Relaxed structures from a DFT study of CH3NC(CH3)NCHO adsorbed on Cu(111)

They can include metastable forms and reference structures, such as a clean host or a free molecule. Learned potentials proposed many of the starting structures, and made any amorphous part.

A slab (C4Cu64H7N2O), relaxed in rev-vdW-DF2 with the first 32 atoms held:
78
Lattice="10.2041 0 0 -5.102 8.837 0 0 0 25" pbc="T T F"
Cu 1.276 0.736 6
Cu 3.826 0.736 6
Cu 6.378 0.736 6
Cu 8.929 0.736 6
Cu 0 2.946 6
Cu 2.551 2.946 6
Cu 5.102 2.946 6
Cu 7.653 2.946 6
Cu -1.276 5.155 6
Cu 1.275 5.155 6
Cu 3.826 5.155 6
Cu 6.378 5.155 6
Cu -2.551 7.364 6
Cu 0 7.364 6
Cu 2.551 7.364 6
Cu 5.102 7.364 6
Cu 0 0 8.083
Cu 2.551 0 8.083
Cu 5.102 0 8.083
Cu 7.653 0 8.083
Cu -1.276 2.209 8.083
Cu 1.275 2.209 8.083
Cu 3.826 2.209 8.083
Cu 6.378 2.209 8.083
Cu -2.551 4.418 8.083
Cu 0 4.418 8.083
Cu 2.551 4.418 8.083
Cu 5.102 4.418 8.083
Cu -3.827 6.628 8.083
Cu -1.276 6.628 8.083
Cu 1.276 6.628 8.083
Cu 3.826 6.628 8.083
Cu -0.031 1.49 10.13
Cu 2.523 1.494 10.138
Cu 1.246 3.702 10.136
Cu 3.798 3.7 10.137
Cu 2.513 5.913 10.132
Cu 5.069 5.908 10.133
Cu -3.858 8.115 10.139
Cu -1.306 8.12 10.137
Cu 3.795 8.116 10.133
Cu 5.096 1.48 10.182
Cu 7.611 1.5 10.198
Cu -1.323 3.701 10.192
Cu 6.367 3.686 10.168
Cu -2.565 5.898 10.172
Cu -0.05 5.89 10.167
Cu 1.25 8.149 10.175
Cu 8.94 0.725 12.166
Cu 1.25 0.751 12.209
Cu 3.769 0.757 12.188
Cu 0.01 2.942 12.165
Cu 2.518 2.967 12.207
Cu 5.029 2.986 12.184
Cu 1.26 5.174 12.19
Cu 3.782 5.181 12.206
Cu 6.304 5.199 12.169
Cu -2.595 7.405 12.193
Cu -0.043 7.384 12.154
Cu 2.53 7.368 12.182
Cu 5.069 7.381 12.206
Cu 7.618 2.962 12.288
Cu -1.305 5.185 12.315
Cu 6.343 0.764 12.372
N 7.674 2.916 14.294
O -1.492 4.968 14.338
N 6.513 0.927 14.385
H 0.116 8.122 14.483
C -2.004 3.98 14.919
C 7.172 1.854 15.023
C 0.822 8.653 15.138
H 1.591 7.926 15.45
H 5.364 0.162 16.021
H -2.033 4.02 16.021
C 7.432 1.775 16.509
H 8.471 2.05 16.734
H 7.263 0.764 16.889
H 6.773 2.461 17.065

A slab (C4Cu64H7N2O), relaxed in rev-vdW-DF2 with the first 32 atoms held:
78
Lattice="10.2041 0 0 -5.102 8.837 0 0 0 25" pbc="T T F"
Cu 1.276 0.736 6
Cu 3.826 0.736 6
Cu 6.378 0.736 6
Cu 8.929 0.736 6
Cu 0 2.946 6
Cu 2.551 2.946 6
Cu 5.102 2.946 6
Cu 7.653 2.946 6
Cu -1.276 5.155 6
Cu 1.275 5.155 6
Cu 3.826 5.155 6
Cu 6.378 5.155 6
Cu -2.551 7.364 6
Cu 0 7.364 6
Cu 2.551 7.364 6
Cu 5.102 7.364 6
Cu 0 0 8.083
Cu 2.551 0 8.083
Cu 5.102 0 8.083
Cu 7.653 0 8.083
Cu -1.276 2.209 8.083
Cu 1.275 2.209 8.083
Cu 3.826 2.209 8.083
Cu 6.378 2.209 8.083
Cu -2.551 4.418 8.083
Cu 0 4.418 8.083
Cu 2.551 4.418 8.083
Cu 5.102 4.418 8.083
Cu -3.827 6.628 8.083
Cu -1.276 6.628 8.083
Cu 1.276 6.628 8.083
Cu 3.826 6.628 8.083
Cu 2.521 1.493 10.136
Cu 5.072 1.491 10.136
Cu 3.789 3.704 10.132
Cu 6.344 3.699 10.133
Cu -2.582 5.906 10.139
Cu -0.03 5.91 10.137
Cu 5.07 5.908 10.133
Cu -3.858 8.117 10.131
Cu -1.304 8.122 10.137
Cu -0.048 1.491 10.192
Cu 7.642 1.477 10.168
Cu -1.289 3.689 10.172
Cu 1.226 3.681 10.166
Cu 2.526 5.941 10.175
Cu 1.269 8.108 10.182
Cu 3.784 8.128 10.2
Cu 1.285 0.732 12.165
Cu 3.793 0.757 12.206
Cu 6.303 0.778 12.182
Cu 2.536 2.965 12.189
Cu 5.057 2.972 12.205
Cu 7.579 2.99 12.169
Cu -1.32 5.196 12.193
Cu 1.233 5.175 12.152
Cu 3.805 5.16 12.183
Cu 6.345 5.172 12.206
Cu -2.576 7.379 12.209
Cu -0.058 7.385 12.187
Cu 5.112 7.354 12.169
Cu 8.892 0.753 12.291
Cu -0.03 2.975 12.312
Cu 2.518 7.392 12.375
N 8.921 0.724 14.299
O -0.201 2.754 14.334
H 1.455 5.857 14.449
N 2.66 7.571 14.39
C -0.732 1.778 14.919
C 3.281 8.521 15.034
C 2.047 6.472 15.143
H 2.81 5.815 15.593
H 1.364 6.837 15.926
H -0.747 1.819 16.021
C 3.447 8.501 16.535
H 4.497 8.673 16.807
H 7.946 0.456 17.006
H 3.14 7.544 16.962

A slab (C4Cu64H7N2O), relaxed in rev-vdW-DF2 with the first 32 atoms held:
78
Lattice="10.2041 0 0 -5.102 8.837 0 0 0 25" pbc="T T F"
Cu 1.276 0.736 6
Cu 3.826 0.736 6
Cu 6.378 0.736 6
Cu 8.929 0.736 6
Cu 0 2.946 6
Cu 2.551 2.946 6
Cu 5.102 2.946 6
Cu 7.653 2.946 6
Cu -1.276 5.155 6
Cu 1.275 5.155 6
Cu 3.826 5.155 6
Cu 6.378 5.155 6
Cu -2.551 7.364 6
Cu 0 7.364 6
Cu 2.551 7.364 6
Cu 5.102 7.364 6
Cu 0 0 8.083
Cu 2.551 0 8.083
Cu 5.102 0 8.083
Cu 7.653 0 8.083
Cu -1.276 2.209 8.083
Cu 1.275 2.209 8.083
Cu 3.826 2.209 8.083
Cu 6.378 2.209 8.083
Cu -2.551 4.418 8.083
Cu 0 4.418 8.083
Cu 2.551 4.418 8.083
Cu 5.102 4.418 8.083
Cu -3.827 6.628 8.083
Cu -1.276 6.628 8.083
Cu 1.276 6.628 8.083
Cu 3.826 6.628 8.083
Cu -0.034 1.498 10.139
Cu 2.513 1.493 10.124
Cu 5.074 1.483 10.13
Cu 7.622 1.488 10.143
Cu -1.301 3.702 10.139
Cu 6.349 3.697 10.142
Cu -2.574 5.909 10.123
Cu -3.864 8.125 10.123
Cu 3.787 8.117 10.14
Cu 1.243 3.736 10.178
Cu 3.796 3.709 10.159
Cu -0.009 5.922 10.203
Cu 2.528 5.899 10.185
Cu 5.056 5.901 10.166
Cu -1.287 8.101 10.167
Cu 1.221 8.101 10.18
Cu -2.64 7.383 12.145
Cu 1.227 0.762 12.196
Cu 3.773 0.784 12.16
Cu 6.345 0.766 12.2
Cu 8.895 0.768 12.212
Cu 2.507 2.934 12.175
Cu 5.096 2.93 12.18
Cu -0.042 2.966 12.202
Cu 7.627 2.959 12.212
Cu -1.336 5.157 12.175
Cu 6.374 5.167 12.182
Cu 2.532 7.426 12.18
Cu 5.063 7.404 12.187
Cu 3.852 5.138 12.271
Cu 1.266 5.184 12.31
Cu -0.083 7.412 12.367
O 3.736 4.984 14.304
N 1.556 5.695 14.263
N -0.276 7.074 14.361
H -1.8 8.501 14.494
C 2.7 5.386 14.885
C 0.524 6.265 14.991
C -1.365 7.701 15.109
H -2.169 6.976 15.329
H 2.762 5.527 15.98
H -1.014 8.146 16.054
C 0.324 5.909 16.443
H 0.83 4.972 16.699
H -0.747 5.789 16.654
H 0.699 6.705 17.106
